Relaxed structures from a DFT study of AlCl3 adsorbed on bare Rh(111)

They can include metastable forms and reference structures, such as a clean host or a free molecule. Learned potentials proposed many of the starting structures, and made any amorphous part.

A slab (AlCl3Rh64), relaxed in r2SCAN+rVV10 with the first 32 atoms held:
68
Lattice="10.7142 0 0 -5.3571 9.2788 0 0 0 27" pbc="T T F"
Rh 0 1.546 5
Rh 2.679 1.546 5
Rh 5.357 1.546 5
Rh 8.036 1.546 5
Rh -1.339 3.866 5
Rh 1.339 3.866 5
Rh 4.018 3.866 5
Rh 6.696 3.866 5
Rh -2.679 6.186 5
Rh 0 6.186 5
Rh 2.679 6.186 5
Rh 5.357 6.186 5
Rh -4.018 8.506 5
Rh -1.339 8.506 5
Rh 1.339 8.506 5
Rh 4.018 8.506 5
Rh 1.339 0.773 7.187
Rh 4.018 0.773 7.187
Rh 6.696 0.773 7.187
Rh 9.375 0.773 7.187
Rh 0 3.093 7.187
Rh 2.679 3.093 7.187
Rh 5.357 3.093 7.187
Rh 8.036 3.093 7.187
Rh -1.339 5.413 7.187
Rh 1.339 5.413 7.187
Rh 4.018 5.413 7.187
Rh 6.696 5.413 7.187
Rh -2.679 7.732 7.187
Rh 0 7.732 7.187
Rh 2.679 7.732 7.187
Rh 5.357 7.732 7.187
Rh -0.003 0.01 9.333
Rh 2.678 0.004 9.333
Rh 5.355 0 9.329
Rh 8.03 0.003 9.337
Rh -1.337 2.321 9.321
Rh 1.331 2.334 9.346
Rh 4.011 2.326 9.33
Rh 6.695 2.324 9.334
Rh -2.679 4.649 9.32
Rh 2.664 4.643 9.348
Rh 5.351 4.641 9.337
Rh -4.015 6.959 9.334
Rh -1.335 6.952 9.346
Rh 1.33 6.953 9.35
Rh 4.009 6.959 9.335
Rh 0 4.645 9.394
Rh -0.018 1.536 11.483
Rh 2.68 1.53 11.479
Rh 5.354 1.553 11.482
Rh 8.027 1.558 11.492
Rh -1.377 3.856 11.502
Rh 4.039 3.875 11.483
Rh 6.695 3.868 11.488
Rh -2.712 6.19 11.487
Rh 2.701 6.206 11.482
Rh 5.354 6.194 11.487
Rh -4.031 8.511 11.485
Rh -1.359 8.53 11.479
Rh 1.348 8.53 11.481
Rh 4.017 8.512 11.488
Rh 1.373 3.846 11.592
Rh -0.012 6.235 11.589
Al -0.394 4.423 13.664
Cl 1.675 3.638 13.998
Cl -0.08 6.615 13.992
Cl -1.684 3.664 15.15

A slab (AlCl3Rh64), relaxed in r2SCAN+rVV10 with the first 32 atoms held:
68
Lattice="10.7142 0 0 -5.3571 9.2788 0 0 0 27" pbc="T T F"
Rh 0 1.546 5
Rh 2.679 1.546 5
Rh 5.357 1.546 5
Rh 8.036 1.546 5
Rh -1.339 3.866 5
Rh 1.339 3.866 5
Rh 4.018 3.866 5
Rh 6.696 3.866 5
Rh -2.679 6.186 5
Rh 0 6.186 5
Rh 2.679 6.186 5
Rh 5.357 6.186 5
Rh -4.018 8.506 5
Rh -1.339 8.506 5
Rh 1.339 8.506 5
Rh 4.018 8.506 5
Rh 1.339 0.773 7.187
Rh 4.018 0.773 7.187
Rh 6.696 0.773 7.187
Rh 9.375 0.773 7.187
Rh 0 3.093 7.187
Rh 2.679 3.093 7.187
Rh 5.357 3.093 7.187
Rh 8.036 3.093 7.187
Rh -1.339 5.413 7.187
Rh 1.339 5.413 7.187
Rh 4.018 5.413 7.187
Rh 6.696 5.413 7.187
Rh -2.679 7.732 7.187
Rh 0 7.732 7.187
Rh 2.679 7.732 7.187
Rh 5.357 7.732 7.187
Rh -0.005 0.011 9.317
Rh 5.348 0.003 9.333
Rh -1.338 2.321 9.33
Rh 1.344 2.312 9.348
Rh 4.011 2.312 9.348
Rh 6.685 2.32 9.336
Rh 2.675 4.641 9.329
Rh 5.353 4.643 9.334
Rh -2.681 4.654 9.338
Rh -4.016 6.958 9.321
Rh -1.345 6.968 9.335
Rh 1.33 6.965 9.329
Rh 4.013 6.963 9.333
Rh 0 4.659 9.363
Rh -2.661 9.273 9.403
Rh 2.658 9.272 9.364
Rh -0.036 1.554 11.485
Rh 5.368 1.588 11.483
Rh 8.032 1.563 11.484
Rh -1.355 3.869 11.485
Rh 1.324 3.877 11.479
Rh 4.022 3.881 11.478
Rh 6.696 3.873 11.487
Rh 0 6.142 11.519
Rh -2.721 6.175 11.493
Rh 2.705 6.17 11.479
Rh 5.348 6.194 11.489
Rh -4.093 8.496 11.493
Rh 1.383 8.53 11.518
Rh 4.012 8.511 11.484
Rh 2.663 1.595 11.593
Rh -1.364 8.519 11.621
Cl 0.089 7.712 13.364
Al -2.948 8.939 13.536
Cl 2.681 1.807 14.052
Cl -3.067 7.796 15.29

A slab (Rh64), relaxed in r2SCAN+rVV10 with the first 32 atoms held:
64
Lattice="10.7142 0 0 -5.3571 9.2788 0 0 0 23" pbc="T T F"
Rh 0 1.546 5
Rh 2.679 1.546 5
Rh 5.357 1.546 5
Rh 8.036 1.546 5
Rh -1.339 3.866 5
Rh 1.339 3.866 5
Rh 4.018 3.866 5
Rh 6.696 3.866 5
Rh -2.679 6.186 5
Rh 0 6.186 5
Rh 2.679 6.186 5
Rh 5.357 6.186 5
Rh -4.018 8.506 5
Rh -1.339 8.506 5
Rh 1.339 8.506 5
Rh 4.018 8.506 5
Rh 1.339 0.773 7.187
Rh 4.018 0.773 7.187
Rh 6.696 0.773 7.187
Rh 9.375 0.773 7.187
Rh 0 3.093 7.187
Rh 2.679 3.093 7.187
Rh 5.357 3.093 7.187
Rh 8.036 3.093 7.187
Rh -1.339 5.413 7.187
Rh 1.339 5.413 7.187
Rh 4.018 5.413 7.187
Rh 6.696 5.413 7.187
Rh -2.679 7.732 7.187
Rh 0 7.732 7.187
Rh 2.679 7.732 7.187
Rh 5.357 7.732 7.187
Rh 2.675 0.003 9.338
Rh 5.353 0.003 9.337
Rh 8.032 0.003 9.338
Rh 10.71 0.003 9.337
Rh 1.335 2.323 9.337
Rh 4.014 2.323 9.337
Rh 6.692 2.322 9.337
Rh 9.371 2.323 9.337
Rh -0.004 4.642 9.337
Rh 2.675 4.642 9.337
Rh 5.353 4.642 9.338
Rh 8.032 4.642 9.337
Rh -1.343 6.962 9.337
Rh 1.335 6.962 9.337
Rh 4.014 6.962 9.338
Rh 6.692 6.962 9.338
Rh -0.006 1.551 11.491
Rh 2.672 1.551 11.491
Rh 5.351 1.551 11.49
Rh 8.03 1.552 11.49
Rh -1.346 3.871 11.491
Rh 1.333 3.87 11.491
Rh 4.011 3.871 11.491
Rh 6.691 3.871 11.491
Rh -2.685 6.19 11.491
Rh -0.006 6.191 11.491
Rh 2.672 6.19 11.491
Rh 5.35 6.19 11.492
Rh -4.024 8.511 11.491
Rh -1.345 8.51 11.491
Rh 1.332 8.509 11.491
Rh 4.012 8.51 11.491

A slab (AlCl3Rh64), relaxed in rev-vdW-DF2 with the first 32 atoms held:
68
Lattice="10.7806 0 0 -5.3903 9.3363 0 0 0 27.1674" pbc="T T F"
Rh 0 1.556 5.031
Rh 2.696 1.556 5.031
Rh 5.39 1.556 5.031
Rh 8.086 1.556 5.031
Rh -1.347 3.89 5.031
Rh 1.347 3.89 5.031
Rh 4.043 3.89 5.031
Rh 6.737 3.89 5.031
Rh -2.696 6.224 5.031
Rh 0 6.224 5.031
Rh 2.696 6.224 5.031
Rh 5.39 6.224 5.031
Rh -4.043 8.559 5.031
Rh -1.347 8.559 5.031
Rh 1.347 8.559 5.031
Rh 4.043 8.559 5.031
Rh 1.347 0.778 7.232
Rh 4.043 0.778 7.232
Rh 6.737 0.778 7.232
Rh 9.433 0.778 7.232
Rh 0 3.112 7.232
Rh 2.696 3.112 7.232
Rh 5.39 3.112 7.232
Rh 8.086 3.112 7.232
Rh -1.347 5.447 7.232
Rh 1.347 5.447 7.232
Rh 4.043 5.447 7.232
Rh 6.738 5.447 7.232
Rh -2.696 7.78 7.232
Rh 0 7.78 7.232
Rh 2.696 7.78 7.232
Rh 5.39 7.78 7.232
Rh -0.004 0.01 9.393
Rh 2.692 0.004 9.392
Rh 5.387 0.001 9.39
Rh 8.079 0.004 9.396
Rh -1.348 2.335 9.383
Rh 1.338 2.349 9.407
Rh 4.035 2.34 9.39
Rh 6.736 2.339 9.394
Rh -2.698 4.678 9.383
Rh 0 4.676 9.448
Rh 2.678 4.671 9.411
Rh 5.384 4.67 9.397
Rh -4.042 7.002 9.394
Rh -1.345 6.997 9.407
Rh 1.335 6.996 9.412
Rh 4.033 7.003 9.395
Rh 2.698 1.541 11.55
Rh -0.019 1.546 11.555
Rh 5.387 1.563 11.555
Rh 8.078 1.567 11.564
Rh -1.381 3.881 11.572
Rh 4.062 3.898 11.555
Rh 6.735 3.893 11.56
Rh -2.729 6.228 11.559
Rh 2.715 6.243 11.554
Rh 5.385 6.233 11.56
Rh -4.056 8.563 11.558
Rh -1.367 8.584 11.55
Rh 1.355 8.582 11.553
Rh 4.04 8.565 11.56
Rh 1.377 3.87 11.656
Rh -0.014 6.269 11.654
Al -0.501 4.386 13.787
Cl 1.602 3.628 14.078
Cl -0.154 6.596 14.072
Cl -1.746 3.648 15.333

A slab (AlCl3Rh64), relaxed in vdW-DF2 with the first 32 atoms held:
68
Lattice="11.1738 0 0 -5.5869 9.6768 0 0 0 28.1583" pbc="T T F"
Rh 0 1.612 5.215
Rh 2.794 1.612 5.215
Rh 5.587 1.612 5.215
Rh 8.381 1.612 5.215
Rh -1.396 4.032 5.215
Rh 1.396 4.032 5.215
Rh 4.19 4.032 5.215
Rh 6.983 4.032 5.215
Rh -2.794 6.451 5.215
Rh 0 6.451 5.215
Rh 2.794 6.451 5.215
Rh 5.587 6.451 5.215
Rh -4.19 8.871 5.215
Rh -1.396 8.871 5.215
Rh 1.396 8.871 5.215
Rh 4.19 8.871 5.215
Rh 1.396 0.806 7.495
Rh 4.19 0.806 7.495
Rh 6.983 0.806 7.495
Rh 9.777 0.806 7.495
Rh 0 3.226 7.495
Rh 2.794 3.226 7.495
Rh 5.587 3.226 7.495
Rh 8.381 3.226 7.495
Rh -1.396 5.645 7.495
Rh 1.396 5.645 7.495
Rh 4.19 5.645 7.495
Rh 6.983 5.645 7.495
Rh -2.794 8.064 7.495
Rh 0 8.064 7.495
Rh 2.794 8.064 7.495
Rh 5.587 8.064 7.495
Rh -0.006 0.01 9.73
Rh 2.79 0.003 9.727
Rh 5.585 0 9.727
Rh 8.375 0.005 9.735
Rh -1.396 2.423 9.721
Rh 1.387 2.434 9.742
Rh 4.184 2.425 9.728
Rh 6.984 2.425 9.731
Rh -2.793 4.845 9.72
Rh 5.583 4.84 9.735
Rh -1.393 7.25 9.743
Rh -4.189 7.255 9.73
Rh 4.178 7.257 9.732
Rh -0.002 4.843 9.792
Rh 2.773 4.838 9.757
Rh 1.38 7.248 9.759
Rh -0.018 1.596 11.964
Rh 2.801 1.593 11.962
Rh 5.587 1.621 11.973
Rh 8.375 1.631 11.983
Rh -1.418 4.029 12.034
Rh 4.215 4.039 11.972
Rh 6.99 4.035 11.98
Rh -2.832 6.457 11.968
Rh 2.815 6.471 11.973
Rh 5.581 6.459 11.977
Rh -4.205 8.874 11.973
Rh -1.417 8.902 11.962
Rh 1.408 8.899 11.971
Rh 4.188 8.876 11.979
Rh 1.43 4.006 12.076
Rh -0.018 6.507 12.074
Al -0.657 4.465 14.357
Cl 1.444 3.679 14.638
Cl -0.315 6.685 14.634
Cl -1.975 3.695 15.85

A slab (AlCl3Rh64), relaxed in rev-vdW-DF2 with the first 32 atoms held:
68
Lattice="10.7806 0 0 -5.3903 9.3363 0 0 0 27.1674" pbc="T T F"
Rh 0 1.556 5.031
Rh 2.696 1.556 5.031
Rh 5.39 1.556 5.031
Rh 8.086 1.556 5.031
Rh -1.347 3.89 5.031
Rh 1.347 3.89 5.031
Rh 4.043 3.89 5.031
Rh 6.737 3.89 5.031
Rh -2.696 6.224 5.031
Rh 0 6.224 5.031
Rh 2.696 6.224 5.031
Rh 5.39 6.224 5.031
Rh -4.043 8.559 5.031
Rh -1.347 8.559 5.031
Rh 1.347 8.559 5.031
Rh 4.043 8.559 5.031
Rh 1.347 0.778 7.232
Rh 4.043 0.778 7.232
Rh 6.737 0.778 7.232
Rh 9.433 0.778 7.232
Rh 0 3.112 7.232
Rh 2.696 3.112 7.232
Rh 5.39 3.112 7.232
Rh 8.086 3.112 7.232
Rh -1.347 5.447 7.232
Rh 1.347 5.447 7.232
Rh 4.043 5.447 7.232
Rh 6.738 5.447 7.232
Rh -2.696 7.78 7.232
Rh 0 7.78 7.232
Rh 2.696 7.78 7.232
Rh 5.39 7.78 7.232
Rh -0.007 0.011 9.378
Rh 5.381 0.003 9.394
Rh -1.348 2.336 9.39
Rh 1.352 2.326 9.409
Rh 4.034 2.327 9.409
Rh 6.727 2.335 9.396
Rh -2.699 4.681 9.398
Rh -0.002 4.687 9.42
Rh 2.69 4.67 9.389
Rh 5.385 4.672 9.394
Rh -4.042 7.001 9.382
Rh -1.353 7.011 9.398
Rh 1.338 7.009 9.391
Rh 4.037 7.006 9.393
Rh 2.675 9.331 9.421
Rh -2.679 9.331 9.457
Rh 4.046 3.906 11.55
Rh -0.035 1.564 11.557
Rh 5.4 1.596 11.555
Rh 8.082 1.573 11.556
Rh -1.363 3.892 11.558
Rh 1.333 3.901 11.551
Rh 6.736 3.897 11.56
Rh -2.737 6.213 11.565
Rh 0 6.179 11.59
Rh 2.721 6.208 11.552
Rh 5.381 6.231 11.561
Rh -4.115 8.55 11.563
Rh 1.391 8.584 11.588
Rh 4.037 8.564 11.556
Rh 2.679 1.602 11.66
Rh -1.372 8.571 11.686
Cl 0.094 7.758 13.439
Al -2.962 8.943 13.629
Cl 2.696 1.77 14.136
Cl -3.06 7.799 15.398

A slab (AlCl3Rh64), relaxed in vdW-DF2 with the first 32 atoms held:
68
Lattice="11.1738 0 0 -5.5869 9.6768 0 0 0 28.1583" pbc="T T F"
Rh 0 1.612 5.215
Rh 2.794 1.612 5.215
Rh 5.587 1.612 5.215
Rh 8.381 1.612 5.215
Rh -1.396 4.032 5.215
Rh 1.396 4.032 5.215
Rh 4.19 4.032 5.215
Rh 6.983 4.032 5.215
Rh -2.794 6.451 5.215
Rh 0 6.451 5.215
Rh 2.794 6.451 5.215
Rh 5.587 6.451 5.215
Rh -4.19 8.871 5.215
Rh -1.396 8.871 5.215
Rh 1.396 8.871 5.215
Rh 4.19 8.871 5.215
Rh 1.396 0.806 7.495
Rh 4.19 0.806 7.495
Rh 6.983 0.806 7.495
Rh 9.777 0.806 7.495
Rh 0 3.226 7.495
Rh 2.794 3.226 7.495
Rh 5.587 3.226 7.495
Rh 8.381 3.226 7.495
Rh -1.396 5.645 7.495
Rh 1.396 5.645 7.495
Rh 4.19 5.645 7.495
Rh 6.983 5.645 7.495
Rh -2.794 8.064 7.495
Rh 0 8.064 7.495
Rh 2.794 8.064 7.495
Rh 5.587 8.064 7.495
Rh -0.004 0.01 9.713
Rh 5.577 0.002 9.734
Rh -1.397 2.42 9.724
Rh 1.404 2.408 9.748
Rh 6.97 2.419 9.732
Rh 2.788 4.839 9.725
Rh 5.582 4.842 9.732
Rh -2.799 4.851 9.734
Rh -4.189 7.259 9.718
Rh -1.402 7.268 9.737
Rh 1.385 7.266 9.729
Rh 4.185 7.263 9.729
Rh 4.178 2.408 9.75
Rh -0.004 4.864 9.767
Rh -2.77 9.662 9.818
Rh 2.767 9.668 9.77
Rh -0.039 1.622 11.969
Rh 8.378 1.632 11.975
Rh 5.595 1.66 11.969
Rh -1.417 4.031 11.976
Rh 1.382 4.043 11.968
Rh 4.196 4.049 11.967
Rh 6.981 4.038 11.98
Rh -2.841 6.433 11.975
Rh -0.001 6.391 12.012
Rh 2.825 6.431 11.964
Rh 5.577 6.462 11.98
Rh -4.272 8.863 12.01
Rh 1.451 8.904 12.008
Rh 4.189 8.876 11.977
Rh 2.774 1.672 12.085
Rh -1.443 8.889 12.146
Cl 0.129 8.046 13.969
Al -3.078 9.221 14.118
Cl 2.751 1.688 14.728
Cl -3.238 7.961 15.829
